Relaxed surfaces of ThNbC2 (Pnma)

Miller indices refer to the conventional cell with roughly a = 5.9 Å, b = 3.5 Å, c = 11.4 Å. A slab's termination, or an adsorbate's site, needn't be the most stable one. Unless it was free, the lattice is the bulk crystal's, which may come from another functional.

A (101) slab (16 C, 8 Nb and 8 Th atoms), relaxed in r2SCAN:
32
Lattice="3.531 0 0 0 12.8701 0 0 0 25.6077" pbc="T T F"
Th 2.649 2.32 8.006
Th 0.883 9.401 8.458
C 2.649 11.307 8.755
C 2.649 7.852 8.999
C 2.649 4.259 9.274
C 0.883 1.658 9.442
Nb 0.883 12.392 9.352
Nb 2.649 6.163 10.164
C 2.649 8.604 10.252
Nb 0.883 3.766 10.368
Nb 2.649 10.642 11.096
C 0.883 5.78 11.34
C 0.883 12.02 11.38
Th 2.649 1.236 11.667
C 0.883 2.932 12.419
Th 0.883 8.072 12.373
C 2.649 9.938 13.146
Th 2.649 4.798 13.191
Th 0.883 11.634 13.897
C 2.649 0.85 14.184
C 2.649 7.09 14.224
Nb 0.883 2.228 14.468
Nb 2.649 9.104 15.197
C 0.883 4.266 15.312
Nb 0.883 6.707 15.401
C 2.649 11.212 16.122
Nb 2.649 0.478 16.212
C 0.883 8.611 16.29
C 0.883 5.018 16.566
C 0.883 1.563 16.809
Th 2.649 3.469 17.106
Th 0.883 10.55 17.558

A (111) slab (32 C, 16 Nb and 16 Th atoms), relaxed in r2SCAN:
64
Lattice="6.9631 0 0 1.7906 11.785 0 0 0 29.3314" pbc="T T F"
C 5.668 10.373 8.16
Th 3.629 11.147 8.958
Nb 6.979 11.452 9.153
C 8.343 9.714 9.365
Th 6.168 8.432 9.638
Nb 2.581 8.086 9.912
C 6.766 0.924 10.3
C 3.615 0.507 10.387
C 4.204 6.526 10.362
C 1.044 6.619 10.455
C 3.982 9.519 10.75
Th 6.083 4.875 10.832
Nb 2.738 5.307 11.057
C 3.891 3.536 11.201
Nb 5.246 1.664 11.493
Th 1.812 2.046 11.568
Th 1.782 10.462 11.864
Nb 5.295 10.86 11.939
C 6.556 8.988 12.205
Nb 7.835 7.335 12.533
C 6.573 3.066 12.583
Th 4.395 7.723 12.702
C 5.047 0.182 13.128
C 2.494 5.762 13.136
C 3.693 11.588 13.225
C 6.245 5.982 13.282
Th 4.373 4.068 13.77
C 2.189 8.788 13.781
Nb 0.884 4.469 13.859
C 2.163 2.693 14.105
Nb 3.473 0.896 14.482
Th 6.942 1.313 14.538
Th 6.984 9.686 14.794
Nb 3.49 10.103 14.849
C 4.8 8.306 15.226
Nb 6.079 6.53 15.473
C 4.774 2.211 15.551
Th 2.59 6.931 15.561
C 7.681 5.017 16.049
C 5.061 11.196 16.106
C 4.469 5.237 16.195
C 1.916 10.817 16.204
Th 2.568 3.276 16.63
C 7.353 7.933 16.748
Nb 6.091 3.664 16.798
C 0.407 2.011 17.127
Nb 1.668 0.14 17.392
Th 5.181 0.537 17.467
Th 5.151 8.953 17.763
Nb 1.717 9.335 17.839
C 3.072 7.463 18.13
Nb 4.225 5.692 18.274
Th 7.844 6.124 18.499
C 2.981 1.481 18.581
C 5.919 4.38 18.876
C 3.348 10.492 18.944
C 2.759 4.473 18.969
C 7.16 10.075 19.031
Nb 4.382 2.913 19.419
Th 0.795 2.567 19.694
C 5.584 1.285 19.966
Nb 1.775 11.332 20.178
Th 5.124 11.637 20.373
C 1.295 0.626 21.171

A (013) slab (32 C, 16 Nb and 16 Th atoms), relaxed in r2SCAN:
64
Lattice="6.0014 0 0 0 15.551 0 0 0 25.6066" pbc="T T F"
Nb 5.348 0.873 8.14
Nb 3.654 8.648 8.14
C 4.445 6.739 8.549
C 4.557 14.514 8.549
Th 5.462 4.256 8.568
Th 3.54 12.031 8.568
C 3.979 2.062 8.849
C 5.023 9.838 8.849
C 0.931 2.114 8.951
C 2.069 9.89 8.951
Th 2.42 0.005 9.384
Th 0.581 7.781 9.384
C 1.516 5.166 9.593
C 1.484 12.941 9.593
Nb 2.395 3.329 9.975
Nb 0.605 11.105 9.975
Nb 3.538 6.328 10.364
Nb 5.464 14.103 10.364
C 4.35 4.325 10.858
C 4.652 12.1 10.858
Th 5.499 1.819 11.118
Th 3.503 9.595 11.118
C 5.051 7.474 11.485
C 3.951 15.249 11.485
C 1.99 7.562 11.577
C 1.011 15.337 11.577
C 1.726 2.866 11.994
Th 0.51 5.395 11.976
C 1.275 10.641 11.994
Th 2.49 13.17 11.976
Nb 2.471 0.909 12.664
Nb 0.53 8.684 12.664
Nb 3.531 3.902 12.943
Nb 5.471 11.677 12.943
C 4.276 1.945 13.613
Th 3.511 7.191 13.631
C 4.726 9.72 13.613
Th 5.491 14.966 13.631
C 4.99 5.024 14.029
C 4.012 12.8 14.029
C 2.051 5.112 14.122
C 0.95 12.887 14.122
Th 0.502 2.991 14.489
Th 2.498 10.767 14.489
C 1.652 0.486 14.749
C 1.349 8.261 14.749
Nb 0.537 6.258 15.242
Nb 2.463 14.034 15.242
Nb 3.606 1.481 15.631
Nb 5.396 9.257 15.631
C 4.517 7.42 16.013
C 4.485 15.196 16.013
Th 3.581 4.805 16.223
Th 5.421 12.581 16.223
C 5.07 2.696 16.655
C 3.932 10.472 16.655
C 2.022 2.748 16.757
C 0.979 10.524 16.757
Th 0.539 0.554 17.039
Th 2.462 8.33 17.039
C 1.444 5.847 17.058
C 1.556 13.623 17.058
Nb 0.654 3.938 17.467
Nb 2.347 11.713 17.467

A (102) slab (24 C, 12 Nb and 12 Th atoms), relaxed in r2SCAN:
48
Lattice="3.531 0 0 0 16.5435 0 0 0 26.8966" pbc="T T F"
Th 2.648 0.86 7.951
C 0.883 2.594 7.996
Th 2.648 4.658 8.203
C 0.883 15.124 8.31
Nb 2.648 13.892 8.626
C 2.648 7.277 8.679
C 2.648 11.65 8.701
Nb 2.648 9.602 8.906
Nb 0.883 7.15 9.791
C 0.883 4.905 9.862
C 0.883 9.406 10.095
Nb 0.883 2.642 10.208
C 2.648 1.311 10.334
Th 0.883 11.921 10.568
C 2.648 13.925 10.642
Th 0.883 15.826 10.862
Th 2.648 5.122 11.915
C 0.883 6.988 12.059
Th 2.648 9.002 12.217
C 0.883 3.008 12.424
Nb 2.648 1.718 12.628
C 2.648 11.563 12.672
C 2.648 16.028 12.798
Nb 2.648 13.824 12.934
Nb 0.883 11.428 13.963
C 0.883 9.224 14.099
C 0.883 13.689 14.225
Nb 0.883 6.991 14.269
C 2.648 5.7 14.473
Th 0.883 16.25 14.679
C 2.648 1.72 14.837
Th 0.883 3.587 14.982
Th 2.648 9.426 16.034
C 0.883 11.327 16.255
Th 2.648 13.33 16.329
C 0.883 7.397 16.563
Nb 2.648 6.066 16.689
C 2.648 15.846 16.801
C 2.648 3.803 17.035
Nb 2.648 1.558 17.106
Nb 0.883 15.65 17.991
C 0.883 1.432 18.217
C 0.883 13.602 18.195
Nb 0.883 11.36 18.271
C 2.648 10.127 18.587
Th 0.883 4.05 18.693
C 2.648 6.114 18.9
Th 0.883 7.848 18.945

A (101) slab (32 C, 16 Nb and 16 Th atoms), relaxed in r2SCAN with the first 26 atoms held:
64
Lattice="7.062 0 0 0 12.8701 0 0 0 26.2379" pbc="T T F"
C 2.648 8.459 11.248
C 6.179 8.459 11.248
C 0.883 5.813 11.84
C 4.414 5.813 11.84
Nb 2.648 10.639 11.793
Nb 6.179 10.639 11.793
C 0.883 11.906 12.02
C 4.414 11.906 12.02
Th 2.648 1.195 12.247
Th 6.179 1.195 12.247
C 0.883 2.948 13
C 4.414 2.948 13
Th 0.883 8.09 13.119
Th 4.414 8.09 13.119
Th 2.648 4.78 13.749
Th 6.179 4.78 13.749
C 2.648 9.923 13.868
C 6.179 9.923 13.868
Th 0.883 11.675 14.621
Th 4.414 11.675 14.621
C 2.648 0.964 14.849
C 6.179 0.964 14.849
C 2.648 7.057 15.028
C 6.179 7.057 15.028
Nb 0.883 2.231 15.075
Nb 4.414 2.231 15.075
Th 4.414 5.615 8.021
Th 2.67 2.18 8.616
Th 6.157 2.18 8.616
C 2.827 7.172 8.723
C 6 7.172 8.723
Th 0.883 8.788 9.322
Th 4.414 8.951 9.396
C 2.636 11.133 9.535
C 6.192 11.133 9.535
C 2.706 4.248 9.754
C 6.122 4.248 9.754
Nb 0.883 12.22 9.935
Nb 4.414 12.218 9.94
C 0.883 1.587 10.082
C 4.414 1.565 10.109
Nb 2.644 6.324 10.665
Nb 6.183 6.324 10.665
Nb 0.883 3.814 10.898
Nb 4.414 3.798 10.953
C 4.414 4.246 15.924
C 0.883 4.263 15.942
Nb 2.707 9.172 15.933
Nb 6.121 9.172 15.933
Nb 4.414 6.648 16.119
Nb 0.883 6.739 16.155
C 2.531 11.275 16.693
C 6.296 11.275 16.693
Nb 2.676 0.465 16.883
Nb 6.152 0.465 16.883
C 4.414 8.559 16.853
C 0.883 8.686 16.977
C 0.883 5.021 17.234
C 4.414 4.938 17.25
C 4.414 1.566 17.435
C 0.883 1.42 17.452
Th 2.633 3.504 17.695
Th 6.195 3.504 17.695
Th 0.883 10.656 18.192

A (114) slab (40 C, 20 Nb and 20 Th atoms), relaxed in r2SCAN:
80
Lattice="6.9631 0 0 0.1992 16.6677 0 0 0 27.0148" pbc="T T F"
Nb 5.232 11.158 8.203
C 4.178 12.952 8.539
C 5.159 9.025 8.593
Th 5.447 6.408 8.678
Th 6.288 14.254 8.925
Nb 2.96 14.549 9.25
C 5.6 4.082 9.35
C 4.418 15.937 9.329
C 6.681 11.705 9.434
C 1.227 16.014 9.461
Nb 2.581 0.868 9.795
Th 6.183 1.344 9.769
Nb 3.802 8.998 10.105
C 1.351 2.571 10.165
Th 0.25 9.263 10.154
C 0.135 6.487 10.378
C 3.623 6.843 10.384
Th 3.556 4.035 10.612
C 2.331 10.577 10.653
Nb 6.996 4.39 10.84
Th 4.506 12.059 11.007
Nb 1.089 12.29 11.186
C 2.653 13.816 11.23
C 3.99 1.612 11.254
C 6.432 13.949 11.483
C 5.031 9.495 11.645
Nb 1.081 15.49 11.571
Nb 1.94 6.761 11.87
Th 4.581 15.753 11.959
C 6.548 0.476 12.18
Th 5.401 7.016 12.332
C 5.464 4.254 12.404
C 1.656 4.725 12.503
Th 1.813 1.839 12.702
C 0.607 8.48 12.667
Nb 5.298 2.168 12.978
Th 2.784 9.822 13.066
C 0.869 11.65 13.245
Nb 6.283 10.096 13.359
C 2.396 16.057 13.433
C 3.175 7.279 13.582
Nb 6.251 13.24 13.656
C 4.702 11.686 13.77
Th 2.787 13.514 13.949
Nb 0.074 4.5 14.036
Th 3.559 4.829 14.313
C 4.964 14.855 14.348
C 3.715 1.943 14.512
C 6.871 2.414 14.611
Th 7.133 16.32 14.683
C 5.786 6.192 14.835
Th 0.99 7.583 15.056
Nb 3.631 16.574 15.145
Nb 4.49 7.846 15.444
C 0.54 13.841 15.37
C 6.102 9.386 15.532
C 1.382 5.056 15.761
C 2.918 9.519 15.784
Nb 4.482 11.045 15.828
Th 1.065 11.277 16.008
Nb 5.338 2.278 16.175
Th 1.816 2.633 16.402
C 3.24 12.759 16.362
C 5.236 0.181 16.637
C 1.948 16.493 16.631
C 4.02 4.097 16.85
Th 5.321 14.072 16.86
Nb 1.769 14.338 16.909
Th 6.152 5.324 17.246
Nb 2.791 5.8 17.22
C 4.344 7.321 17.554
C 5.853 11.631 17.58
C 6.735 2.586 17.665
C 1.153 7.398 17.686
Nb 2.611 8.787 17.765
Th 6.246 9.082 18.09
Th 6.887 0.26 18.336
C 0.412 14.311 18.422
C 1.393 10.384 18.475
Nb 0.339 12.178 18.811

A (113) slab (40 C, 20 Nb and 20 Th atoms), relaxed in r2SCAN:
80
Lattice="6.9631 0 0 -1.5913 14.5938 0 0 0 26.7639" pbc="T T F"
Nb 3.815 8.202 7.814
Th 0.513 7.817 8.145
C 5.657 2.588 8.179
C 2.383 9.628 8.167
Th 4.57 11.235 8.477
Th 6.203 0.335 8.743
C 2.614 12.806 8.651
C 3.05 6.686 8.819
Nb 1.155 11.441 8.799
C -0.465 12.882 8.758
C 0.179 5.516 8.91
Nb 1.018 14.479 8.869
C 1.44 1.606 8.961
Th 3.613 3.081 9.146
C 5.205 8.805 9.141
Nb 0.02 3.463 9.397
C 4.001 0.829 10.222
Nb 1.773 5.921 10.311
Th 5.286 6.335 10.412
C 0.576 7.808 10.631
Th 2.806 9.146 10.79
C 0.964 10.999 10.862
C 5.402 3.638 10.961
Nb -0.654 9.564 11.016
Nb -0.661 12.751 10.974
C 1.715 3.905 11.072
C 4.679 11.144 11.057
Th 2.834 13.009 11.273
C 4.987 14.421 11.317
Th 1.814 1.28 11.606
Nb 5.297 1.626 11.824
C 3.145 6.795 11.852
Nb 0.09 4.111 12.532
C 0.624 13.521 12.652
Th 3.559 4.415 12.813
C 5.734 5.92 12.991
C -0.92 9.134 13.144
Th 0.949 7.32 13.176
Nb 4.499 10.784 13.308
C 3.724 1.679 13.363
C -0.143 2.128 13.401
Nb 4.453 7.617 13.456
C 2.91 9.268 13.62
Th 1.041 11.081 13.588
C 3.219 12.481 13.773
Th 5.394 13.986 13.95
C 1.366 4.881 14.111
Nb 1.9 14.291 14.231
Nb 5.248 2.182 14.94
C -1.156 11.607 14.912
Th 1.767 2.528 15.157
C 3.966 3.98 15.446
Th 6.119 5.393 15.491
C 4.274 7.258 15.707
Nb 2.644 8.837 15.747
C 0.275 14.497 15.692
C 5.143 0.17 15.803
Nb 2.651 5.651 15.79
C 1.025 7.402 15.902
Th -0.816 9.256 15.974
C 1.413 10.594 16.133
Th 3.667 12.066 16.352
C 6.543 2.978 16.542
Nb 0.217 12.48 16.453
Nb 3.561 0.345 17.367
Th -0.032 0.727 17.618
C 3.748 9.597 17.623
C 2.141 2.202 17.803
Nb 0.972 3.923 17.894
C -1.06 11.716 17.944
C 1.811 12.886 17.854
Th 4.341 3.473 18.021
C 2.455 5.519 18.006
Nb 0.835 6.96 17.965
C 6.339 5.595 18.112
Th 4.383 7.167 18.287
C 4.887 1.22 18.585
C -0.394 8.774 18.597
Th 1.476 10.584 18.619
Nb 5.138 10.2 18.949

A (213) slab (48 C, 24 Nb and 24 Th atoms), relaxed in r2SCAN:
96
Lattice="9.2676 0 0 -1.1956 13.292 0 0 0 28.2881" pbc="T T F"
C 5.777 5.143 8.188
Th 3.924 0.366 8.409
C 6.008 1.409 8.73
Th 3.922 6.647 9.016
C 1.488 1.463 9.082
Nb 5.188 3.506 9.06
C 4.083 11.729 9.082
Nb 5.857 12.883 9.241
Th 8.587 2.465 9.466
C 6.037 7.899 9.538
Nb 5.263 9.92 9.557
C 6.964 10.957 9.716
C 3.344 4.195 9.778
Nb 6.879 5.832 9.775
C 1.559 7.833 9.815
Th -0.737 8.823 10.174
Th -0.109 12.587 10.296
Nb 2.487 2.413 10.64
C 6.343 3.938 10.738
C 3.456 0.337 10.783
C 8.025 0.509 10.855
Th 1.176 5.604 10.896
Nb 3.182 11.677 11.026
C 1.304 10.613 11.106
C 8.115 6.649 11.42
Nb 2.474 8.678 11.401
C 4.401 9.847 11.472
Th 5.75 1.431 11.59
C 0.609 2.997 11.609
C 3.489 6.673 11.567
Nb 4.465 4.702 11.757
Th 5.774 7.737 12.173
Th 6.464 11.478 12.284
Nb 9.038 1.275 12.712
C 3.638 2.841 12.657
Th 7.748 4.424 12.812
C 7.871 9.345 12.843
C -0.527 12.542 12.764
C 4.124 12.555 12.912
Nb 0.449 10.495 13.015
C 0.799 5.523 13.43
Nb -0.199 7.471 13.365
Th 3.03 0.287 13.458
C 5.471 5.414 13.486
C 1.607 8.619 13.472
Nb 1.795 3.495 13.559
C 7.151 1.786 13.717
Th 3.087 6.568 14.105
Th 3.79 10.264 14.183
C 0.921 1.754 14.571
Nb 6.277 0.045 14.729
Th 5.042 3.253 14.83
C 5.269 8.213 14.816
C 1.405 11.418 14.802
Nb 7.075 9.361 14.923
C 6.077 11.309 14.858
Nb 6.427 6.337 15.273
C 2.753 4.277 15.376
C 8.272 7.487 15.445
C 7.403 4.29 15.525
Th -0.872 12.408 15.476
C 4.434 0.699 15.631
Nb 8.301 2.265 15.577
Th 0.412 5.354 16.004
Th 1.102 9.096 16.115
Nb 2.411 12.13 16.531
C 7.463 0.543 16.679
Th 2.322 2.109 16.698
C 3.388 10.16 16.721
C 2.475 6.985 16.816
Nb 4.402 8.154 16.887
C 8.029 10.183 16.868
C 5.572 6.219 17.182
Nb 3.694 5.155 17.262
C 0.047 3.031 17.433
Th 5.7 11.228 17.392
C 4.616 3.203 17.505
Nb 5.584 1.127 17.648
C 0.534 12.894 17.55
Th 6.985 4.245 17.993
Th 7.613 8.009 18.114
C 5.317 8.999 18.473
Nb -0.002 11 18.514
C 3.532 12.637 18.51
C -0.087 5.875 18.572
Nb 1.613 6.913 18.731
Th 8.752 1.075 18.822
C 0.839 8.933 18.75
Nb 1.019 3.949 19.047
Nb 2.884 0.034 19.228
C 6.584 2.077 19.206
C 2.793 5.103 19.206
Th 2.954 10.185 19.272
C 2.064 2.131 19.558
Th 4.148 3.174 19.879
C 1.099 11.689 20.1

A (101) slab (16 C, 8 Nb and 8 Th atoms), relaxed in r2SCAN with the first 13 atoms held:
32
Lattice="3.531 0 0 0 12.8701 0 0 0 26.1187" pbc="T T F"
C 2.648 8.459 11.248
C 0.883 5.813 11.84
Nb 2.648 10.639 11.793
C 0.883 11.906 12.02
Th 2.648 1.195 12.247
C 0.883 2.948 13
Th 0.883 8.09 13.119
Th 2.648 4.78 13.749
C 2.648 9.923 13.868
Th 0.883 11.675 14.621
C 2.648 0.964 14.849
C 2.648 7.057 15.028
Nb 0.883 2.231 15.075
Th 0.883 5.559 7.995
C 2.648 7.121 8.52
Th 2.648 2.181 8.599
Th 0.883 8.908 9.386
C 2.648 11.104 9.545
C 2.648 4.331 9.613
Nb 0.883 12.23 9.939
C 0.883 1.57 10.127
Nb 2.648 6.324 10.697
Nb 0.883 3.802 10.884
C 0.883 4.22 15.921
Nb 2.648 9.278 16.034
Nb 0.883 6.716 16.129
C 2.648 11.348 16.45
C 0.883 8.611 16.834
Nb 2.648 0.418 16.883
C 0.883 4.95 17.208
C 0.883 1.53 17.364
Th 2.648 3.495 17.722

A (014) slab (40 C, 20 Nb and 20 Th atoms), relaxed in r2SCAN:
80
Lattice="6.0014 0 0 0 18.1414 0 0 0 28.1422" pbc="T T F"
Nb 5.394 17.706 7.93
C 4.989 15.859 8.46
C 3.917 0.387 8.967
C 0.912 0.294 9.08
Th 5.449 2.586 9.068
Th 2.517 16.45 9.142
Nb 3.651 6.859 9.233
C 4.444 4.934 9.376
C 5.025 7.936 10.11
Th 3.549 10.103 10.141
C 1.531 3.239 10.191
C 2.078 7.981 10.212
Nb 5.329 14.693 10.153
Nb 2.422 1.396 10.358
Th 0.58 5.842 10.364
C 4.7 12.687 10.521
Nb 3.528 4.272 11.14
C 0.965 15.574 11.17
C 3.885 15.654 11.211
Th 5.503 17.829 11.171
C 4.336 2.185 11.336
C 1.517 10.873 11.291
Nb 0.611 9.012 11.41
Th 2.489 13.439 11.492
C 1.678 0.571 12.235
Nb 5.514 11.888 12.23
Th 3.506 7.366 12.33
C 5.046 5.219 12.39
C 4.667 9.862 12.417
C 1.987 5.289 12.487
Th 0.49 3.08 12.591
Nb 2.5 16.723 12.597
Nb 3.51 1.451 13.32
C 1.287 8.27 13.341
Th 5.533 15.08 13.407
C 4 12.901 13.482
C 1.018 12.963 13.555
C 4.313 17.562 13.632
Nb 0.522 6.241 13.727
Th 2.511 10.763 13.679
Nb 5.48 9.151 14.415
Th 3.49 4.629 14.463
C 1.688 15.972 14.51
C 4.984 2.429 14.587
Th 0.468 0.312 14.735
C 2.001 2.492 14.661
C 4.715 7.123 14.801
Nb 2.492 13.941 14.823
Nb 3.501 16.811 15.545
Th 5.512 12.312 15.551
C 1.335 5.53 15.725
C 4.014 10.103 15.655
Th 2.495 8.026 15.812
C 0.955 10.174 15.752
Nb 0.488 3.504 15.912
C 4.323 14.821 15.907
Th 3.512 1.953 16.65
Nb 5.39 6.381 16.732
C 1.665 13.207 16.806
C 4.485 4.519 16.852
C 2.117 17.88 16.931
Nb 2.473 11.121 17.002
Th 0.498 15.704 16.971
C 5.037 17.959 16.972
C 1.302 2.705 17.621
Th 5.422 9.551 17.778
Nb 3.579 13.996 17.784
C 3.923 7.411 17.93
Nb 0.672 0.699 17.989
Th 2.453 5.289 18.001
C 0.976 7.456 18.032
C 4.47 12.153 17.951
C 1.557 10.459 18.766
Nb 2.35 8.533 18.909
Th 3.485 17.083 19
Th 0.553 12.807 19.074
C 5.089 15.099 19.062
C 2.085 15.005 19.176
C 1.012 17.675 19.682
Nb 0.607 15.828 20.213

A (112) slab (32 C, 16 Nb and 16 Th atoms), relaxed in r2SCAN:
64
Lattice="6.9631 0 0 -3.3819 12.9101 0 0 0 26.7774" pbc="T T F"
C 0.572 12.662 8.114
C 1.622 2.894 8.469
Th 1.841 0.465 8.916
Th 1.006 10.466 9.138
C 3.193 11.734 9.17
Nb -2.577 10.053 9.33
Nb 5.205 0.582 9.354
C -1.311 5.287 9.52
Th 0.91 6.722 9.517
C -0.948 8.413 9.45
C 2.86 8.499 9.535
Nb 0.152 3.464 9.616
Th 3.558 3.737 9.626
Nb 4.53 7.07 9.823
C -1.186 11.267 10.519
C 3.626 1.251 10.703
C -0.143 1.646 10.688
C 1.404 4.55 10.871
Nb 2.675 8.741 11.72
C 1.398 10.448 11.78
Th 3.613 11.943 11.762
Nb 0.116 12.339 11.884
C 4.296 7.06 11.956
Th -0.768 9.082 11.973
C 1.081 7.238 12.141
Nb 5.269 2.013 12.153
C 3.946 3.852 12.216
Th -0.805 5.27 12.206
Th 1.788 2.358 12.361
Nb 2.687 5.639 12.381
C 3.99 9.862 13.248
C 5.042 0.208 13.378
C -1.461 12.702 13.399
C -0.409 3.048 13.529
Nb 0.894 7.271 14.397
Th 1.793 10.552 14.416
C 2.5 5.673 14.636
Th 4.387 7.64 14.571
C -0.365 9.058 14.562
Nb -1.688 10.897 14.624
Th 4.35 3.828 14.804
C -0.715 5.85 14.822
Nb 3.465 0.571 14.893
Th -0.031 0.967 15.015
C 2.184 2.462 14.998
Nb 0.907 4.169 15.057
C 2.178 8.36 15.906
C 3.724 11.264 16.089
C -0.044 11.659 16.075
C 4.767 1.643 16.259
Nb -0.949 5.84 16.954
C 0.722 4.411 17.242
Th 0.023 9.173 17.151
Nb 3.429 9.446 17.162
C 4.529 4.497 17.327
Th 2.671 6.188 17.26
C 4.892 7.624 17.258
Nb 6.158 2.857 17.447
Nb -1.624 12.329 17.423
C 0.388 1.176 17.608
Th 2.575 2.444 17.64
Th 1.74 12.445 17.861
C 1.959 10.016 18.309
C 3.009 0.248 18.663

A (001) slab (8 C, 4 Nb and 4 Th atoms), relaxed in r2SCAN:
16
Lattice="3.531 0 0 0 6.0014 0 0 0 26.6194" pbc="T T F"
C 0.883 4.228 8.202
Nb 2.648 3.617 8.981
Th 0.883 0.459 9.247
C 2.648 1.986 10.375
C 2.648 5.075 10.43
Th 0.883 3.458 11.744
Nb 2.648 0.489 12.149
C 0.883 1.329 13.147
C 2.648 4.673 13.473
Nb 0.883 5.513 14.47
Th 2.648 2.544 14.876
C 0.883 0.926 16.189
C 0.883 4.015 16.244
Th 2.648 5.543 17.372
Nb 0.883 2.385 17.638
C 2.648 1.773 18.418
